Relaxed surfaces of MnUO4 (Pbcn)

Miller indices refer to the conventional cell with roughly a = 4.9 Å, b = 11.7 Å, c = 5.3 Å. A slab's termination, or an adsorbate's site, needn't be the most stable one. Unless it was free, the lattice is the bulk crystal's, which may come from another functional.

A (011) slab (12 Mn, 48 O and 12 U atoms, net moment 60 μB), relaxed in r2SCAN:
72
Lattice="4.8804 0 0 0 12.8202 0 0 0 30.8412" pbc="T T F"
O 1.025 9.48 7.788
Mn 4.827 10.906 8.225
O 3.695 12.351 8.234
O 1.413 6.582 9.013
U 2.273 8.373 9.076
O 3.635 9.867 9.279
O 1.085 11.531 9.649
U 2.561 0.292 9.827
O 3.717 1.933 9.913
O 1.266 3.992 10.059
Mn 2.347 5.516 10.303
O 3.447 7.13 10.428
O 1.031 8.961 10.848
Mn 4.866 10.584 11.018
O 3.759 12.089 11.205
O 1.193 1.169 11.385
U 0.065 3.067 11.372
O 3.519 4.615 11.492
O 1.286 6.06 12.037
U 4.856 7.653 12.215
O 3.816 9.546 12.267
O 1.117 11.462 12.535
Mn 0.058 0.203 12.723
O 3.915 1.811 12.839
O 1.444 3.564 13.216
Mn 2.475 5.174 13.31
O 3.556 6.73 13.518
O 1.387 8.641 13.804
U 2.451 10.534 13.844
O 3.754 12.121 14.03
O 1.135 0.735 14.454
U 2.49 2.317 14.615
O 3.55 4.2 14.621
O 1.333 6.085 14.885
Mn 2.438 7.637 15.104
O 3.506 9.257 15.23
O 1.066 11.053 15.611
Mn 4.879 12.673 15.737
O 3.773 1.404 15.956
O 1.11 3.29 16.22
U 0.05 5.173 16.226
O 3.575 6.754 16.387
O 1.314 8.189 16.811
U 0.01 9.776 16.997
O 3.827 11.669 17.038
O 1.116 0.76 17.324
Mn 0.035 2.315 17.531
O 3.884 3.925 17.625
O 1.475 5.679 18.002
Mn 2.498 7.287 18.118
O 3.557 8.848 18.306
O 1.376 10.763 18.574
U 2.416 12.656 18.626
O 3.726 1.429 18.804
O 1.079 2.875 19.349
U 2.505 4.422 19.469
O 3.633 6.321 19.456
O 1.319 8.221 19.636
Mn 2.425 9.726 19.823
O 3.471 11.348 19.993
O 1.007 0.36 20.413
Mn 4.787 1.973 20.538
O 3.707 3.497 20.783
O 1.277 5.556 20.929
U 0.121 7.197 21.014
O 3.526 8.779 21.192
O 1.194 10.442 21.562
O 3.853 0.907 21.829
U 4.714 11.936 21.766
O 1.254 7.958 22.607
Mn 2.387 9.404 22.616
O 3.466 10.829 23.053

A (120) slab (12 Mn, 48 O and 12 U atoms, net moment 60 μB), relaxed in r2SCAN:
72
Lattice="5.2603 0 0 0 15.2303 0 0 0 29.8285" pbc="T T F"
O 3.084 8.642 8.169
O 2.941 3.832 9.689
O 4.929 7.239 9.742
U 3.865 9.148 9.718
Mn 3.967 5.442 9.862
O 3.311 11.094 9.87
O 4.797 14.891 9.919
O 0.527 4.975 10.621
O 2.312 1.198 10.677
U 1.446 3.025 10.743
Mn 1.194 6.732 10.779
O 1.934 8.536 10.849
U 3.999 0.08 11.477
O 2.875 6.123 11.475
O 4.678 9.868 11.534
Mn 3.849 11.629 11.573
O 2.95 13.302 11.616
O 4.874 2.129 11.732
O 0.339 7.246 12.614
O 2.108 11.078 12.564
Mn 1.387 12.83 12.605
O 2.161 3.394 12.734
O 0.685 14.594 12.693
U 1.237 9.18 12.798
O 4.923 12.105 13.13
O 3.287 0.735 13.336
Mn 3.986 2.564 13.405
U 3.802 6.185 13.389
O 4.733 4.299 13.464
O 3.084 8.203 13.718
O 0.551 1.868 14.443
Mn 1.3 3.675 14.382
O 2.009 5.491 14.523
O 2.289 13.354 14.452
U 1.47 0.05 14.609
O 0.483 9.526 14.676
O 3.113 2.781 15.152
U 4.1 12.257 15.219
O 4.639 6.815 15.306
Mn 3.93 8.632 15.446
O 3.181 10.438 15.385
O 4.919 14.183 15.376
O 0.453 4.104 16.111
U 1.172 6.121 16.44
O 2.103 8.008 16.364
Mn 1.356 9.743 16.424
O 0.657 11.572 16.492
O 2.293 0.202 16.699
U 3.868 3.127 17.031
O 4.791 8.912 17.095
O 3.315 12.943 17.136
O 2.969 5.061 17.214
Mn 4.017 14.707 17.223
O 4.738 1.229 17.265
O 2.244 10.178 18.096
O 0.319 14.235 18.213
Mn 1.219 0.678 18.255
O 2.048 2.439 18.294
O 0.245 6.184 18.354
U 1.369 12.227 18.352
O 4.564 3.771 18.98
Mn 3.824 5.575 19.049
U 4.076 9.282 19.085
O 3.158 7.332 19.207
O 4.942 11.109 19.151
O 2.167 12.646 19.909
O 0.681 1.213 19.959
Mn 1.337 6.865 19.966
U 1.235 3.159 20.111
O 2.299 5.068 20.087
O 0.311 8.475 20.139
O 0.454 3.665 21.66
